Relaxed structures from a DFT study of SiH3(NMe2) adsorbed on Ge(100)-(2×1), with one OH and one H on each dimer, and every OH on the same side of the row

They can include metastable forms and reference structures, such as a clean host or a free molecule. Learned potentials proposed many of the starting structures, and made any amorphous part.

A slab (C2Ge56H33NO4Si), relaxed in r2SCAN+rVV10 with the first 32 atoms held:
97
Lattice="11.3135 0 0 0 11.3135 0 0 0 32" pbc="T T F"
H 3.679 0.85 5.012
H 9.329 0.845 5
H 4.81 1.982 5.005
H 10.466 1.981 5.005
H 0.845 3.673 5
H 6.507 3.678 5.011
H 1.98 4.81 5.005
H 7.639 4.811 5.005
H 3.673 6.502 5
H 9.335 6.507 5.012
H 4.809 7.638 5.005
H 10.467 7.639 5.005
H 0.85 9.335 5.012
H 6.502 9.33 5
H 1.982 10.467 5.005
H 7.637 10.466 5.005
Ge 2.828 0 5.94
Ge 8.485 0 5.94
Ge 0 2.828 5.94
Ge 5.657 2.828 5.94
Ge 2.828 5.657 5.94
Ge 8.485 5.657 5.94
Ge 0 8.485 5.94
Ge 5.657 8.485 5.94
Ge 1.414 1.414 7.354
Ge 7.071 1.414 7.354
Ge 4.243 4.243 7.354
Ge 9.899 4.243 7.354
Ge 1.414 7.071 7.354
Ge 7.071 7.071 7.354
Ge 4.243 9.899 7.354
Ge 9.899 9.899 7.354
Ge 11.294 0.024 8.761
Ge 2.804 2.848 8.76
Ge 8.511 2.822 8.761
Ge 0.007 5.63 8.76
Ge 5.639 5.68 8.763
Ge 2.86 8.472 8.758
Ge 8.462 8.503 8.762
Ge 5.67 11.282 8.758
Ge 4.229 1.397 10.086
Ge 7.091 4.269 10.101
Ge 9.882 7.056 10.097
Ge 1.433 9.914 10.085
Ge 9.904 1.427 10.248
Ge 1.398 4.235 10.247
Ge 4.253 7.08 10.252
Ge 7.058 9.886 10.251
Ge 5.697 2.788 11.403
Ge 0.044 8.449 11.404
Ge 2.809 0.021 11.502
Ge 8.459 5.696 11.532
Ge 11.305 2.835 11.736
Ge 2.817 5.661 11.671
Ge 5.659 8.48 11.745
Ge 8.484 11.312 11.668
Ge 4.326 4.144 12.873
Ge 10 9.809 12.875
Ge 7.015 1.473 12.999
Ge 9.816 4.329 13.041
Ge 1.352 7.135 13.008
Ge 4.157 9.972 13.024
Ge 1.457 1.354 13.095
Ge 7.126 7.034 13.154
Ge 3.427 2.329 14.214
Ge 6.129 5.047 14.233
Ge 5.157 0.509 14.265
Ge 7.96 3.327 14.28
Ge 10.81 6.183 14.289
Ge 9.11 8.039 14.28
Ge 2.301 8.996 14.278
Ge 0.479 10.73 14.252
H 5.521 0.177 15.722
H 8.296 2.946 15.73
H 11.21 5.826 15.731
H 2.663 8.614 15.723
O 3.261 3.117 15.845
O 9.047 8.912 15.843
O 5.449 5.303 15.892
O 11.181 11.063 15.901
H 4.744 4.658 16.07
H 10.45 10.441 16.067
H 7.884 5.802 16.427
H 2.89 2.528 16.511
H 8.809 8.368 16.652
H 6.174 7.596 16.792
Si 7.079 6.594 17.391
H 9.803 6.106 18.01
N 8.33 7.598 18.121
H 6.421 5.739 18.412
H 7.06 9.226 18.491
C 9.499 6.921 18.669
H 10.337 7.621 18.751
C 7.905 8.716 18.956
H 8.721 9.439 19.058
H 9.308 6.503 19.668
H 7.609 8.395 19.964

A slab (C2Ge56H33NO4Si), relaxed in r2SCAN+rVV10 with the first 32 atoms held:
97
Lattice="11.3135 0 0 0 11.3135 0 0 0 32" pbc="T T F"
H 3.679 0.85 5.012
H 9.329 0.845 5
H 4.81 1.982 5.005
H 10.466 1.981 5.005
H 0.845 3.673 5
H 6.507 3.678 5.011
H 1.98 4.81 5.005
H 7.639 4.811 5.005
H 3.673 6.502 5
H 9.335 6.507 5.012
H 4.809 7.638 5.005
H 10.467 7.639 5.005
H 0.85 9.335 5.012
H 6.502 9.33 5
H 1.982 10.467 5.005
H 7.637 10.466 5.005
Ge 2.828 0 5.94
Ge 8.485 0 5.94
Ge 0 2.828 5.94
Ge 5.657 2.828 5.94
Ge 2.828 5.657 5.94
Ge 8.485 5.657 5.94
Ge 0 8.485 5.94
Ge 5.657 8.485 5.94
Ge 1.414 1.414 7.354
Ge 7.071 1.414 7.354
Ge 4.243 4.243 7.354
Ge 9.899 4.243 7.354
Ge 1.414 7.071 7.354
Ge 7.071 7.071 7.354
Ge 4.243 9.899 7.354
Ge 9.899 9.899 7.354
Ge 11.289 0.02 8.761
Ge 8.493 2.802 8.76
Ge 2.81 2.852 8.762
Ge 0.031 5.643 8.757
Ge 5.634 5.675 8.762
Ge 2.842 8.454 8.758
Ge 8.465 8.51 8.761
Ge 5.683 11.306 8.76
Ge 4.262 1.438 10.099
Ge 7.055 4.228 10.098
Ge 9.919 7.085 10.085
Ge 1.401 9.883 10.087
Ge 9.885 1.407 10.248
Ge 7.075 9.913 10.247
Ge 1.422 4.252 10.252
Ge 4.231 7.058 10.251
Ge 8.531 5.621 11.406
Ge 2.868 11.275 11.405
Ge 5.633 2.86 11.528
Ge 11.296 8.503 11.501
Ge 8.475 0.008 11.736
Ge 11.303 2.833 11.674
Ge 2.829 5.652 11.743
Ge 5.656 8.484 11.669
Ge 1.504 1.321 12.877
Ge 7.172 6.981 12.875
Ge 6.99 1.501 13.046
Ge 9.835 4.305 13.011
Ge 1.33 7.144 13.027
Ge 4.187 9.96 12.998
Ge 4.293 4.196 13.14
Ge 9.941 9.838 13.089
Ge 0.59 10.82 14.21
Ge 5.133 0.497 14.283
Ge 3.303 2.22 14.252
Ge 7.975 3.362 14.294
Ge 6.262 5.21 14.264
Ge 10.787 6.167 14.28
Ge 8.965 7.903 14.253
Ge 2.325 9.003 14.262
H 5.473 0.105 15.729
H 8.368 3.01 15.738
H 11.152 5.787 15.726
H 2.687 8.68 15.723
O 0.406 0.289 15.839
O 6.16 6.076 15.829
O 2.631 2.493 15.902
O 8.362 8.251 15.903
H 1.901 1.872 16.055
H 7.635 7.634 16.091
H 3.08 4.757 16.224
H 5.275 2.923 16.395
H 5.612 5.63 16.532
H 0.004 11.021 16.493
H 3.264 6.424 16.814
C 3.242 5.37 17.109
Si 5.032 3.358 17.794
N 4.508 5.02 17.753
H 2.386 5.216 17.778
H 4.107 2.416 18.472
H 6.324 3.38 18.524
H 4.771 6.904 18.637
C 4.756 5.85 18.93
H 5.723 5.605 19.37
H 3.979 5.724 19.696

A slab (C2Ge56H33NO4Si), relaxed in r2SCAN+rVV10 with the first 32 atoms held:
97
Lattice="11.3135 0 0 0 11.3135 0 0 0 32" pbc="T T F"
H 3.679 0.85 5.012
H 9.329 0.845 5
H 4.81 1.982 5.005
H 10.466 1.981 5.005
H 0.845 3.673 5
H 6.507 3.678 5.011
H 1.98 4.81 5.005
H 7.639 4.811 5.005
H 3.673 6.502 5
H 9.335 6.507 5.012
H 4.809 7.638 5.005
H 10.467 7.639 5.005
H 0.85 9.335 5.012
H 6.502 9.33 5
H 1.982 10.467 5.005
H 7.637 10.466 5.005
Ge 2.828 0 5.94
Ge 8.485 0 5.94
Ge 0 2.828 5.94
Ge 5.657 2.828 5.94
Ge 2.828 5.657 5.94
Ge 8.485 5.657 5.94
Ge 0 8.485 5.94
Ge 5.657 8.485 5.94
Ge 1.414 1.414 7.354
Ge 7.071 1.414 7.354
Ge 4.243 4.243 7.354
Ge 9.899 4.243 7.354
Ge 1.414 7.071 7.354
Ge 7.071 7.071 7.354
Ge 4.243 9.899 7.354
Ge 9.899 9.899 7.354
Ge 11.295 0.02 8.765
Ge 2.805 2.849 8.762
Ge 8.523 2.799 8.752
Ge 0.015 5.633 8.759
Ge 5.635 5.681 8.759
Ge 2.84 8.481 8.762
Ge 8.462 8.507 8.763
Ge 5.673 11.289 8.758
Ge 4.232 1.401 10.088
Ge 7.091 4.239 10.061
Ge 9.898 7.069 10.092
Ge 1.418 9.918 10.118
Ge 4.235 7.086 10.238
Ge 9.91 1.411 10.263
Ge 1.397 4.232 10.252
Ge 7.07 9.904 10.253
Ge 5.701 2.797 11.401
Ge 2.809 0.039 11.511
Ge 8.488 5.641 11.452
Ge 0.01 8.47 11.462
Ge 0 2.82 11.744
Ge 2.815 5.665 11.671
Ge 5.638 8.502 11.703
Ge 8.491 11.311 11.715
Ge 4.337 4.161 12.867
Ge 7.007 1.491 13.014
Ge 9.813 4.309 13.024
Ge 7.115 6.987 12.972
Ge 1.346 7.135 13.02
Ge 9.978 9.808 13.004
Ge 4.165 9.996 13.027
Ge 1.485 1.38 13.124
Ge 6.139 5.114 14.2
Ge 8.99 7.921 14.223
Ge 5.156 0.53 14.293
Ge 3.453 2.378 14.251
Ge 7.937 3.37 14.276
Ge 10.792 6.165 14.273
Ge 2.327 8.988 14.29
Ge 0.535 10.75 14.287
H 9.663 1.035 15.29
H 5.541 0.172 15.737
H 8.273 3.031 15.736
H 11.148 5.809 15.729
H 2.72 8.594 15.721
O 3.363 3.297 15.798
O 5.601 5.597 15.841
H 9.103 10.725 15.81
O 0.368 2.308 15.917
O 8.487 8.402 15.889
C 9.773 0.246 16.032
H 0.732 3.194 16.01
H 4.9 4.989 16.124
N 11.184 11.119 16.085
H 7.775 7.832 16.205
H 10.782 9.049 16.437
H 2.204 0.356 16.537
H 2.983 2.811 16.559
C 11.28 9.899 16.91
H 9.502 0.658 17.009
Si 1.077 1.24 17.004
H 1.014 9.661 17.094
H 1.987 2.294 17.675
H 10.789 10.081 17.869
H 0.364 0.834 18.248
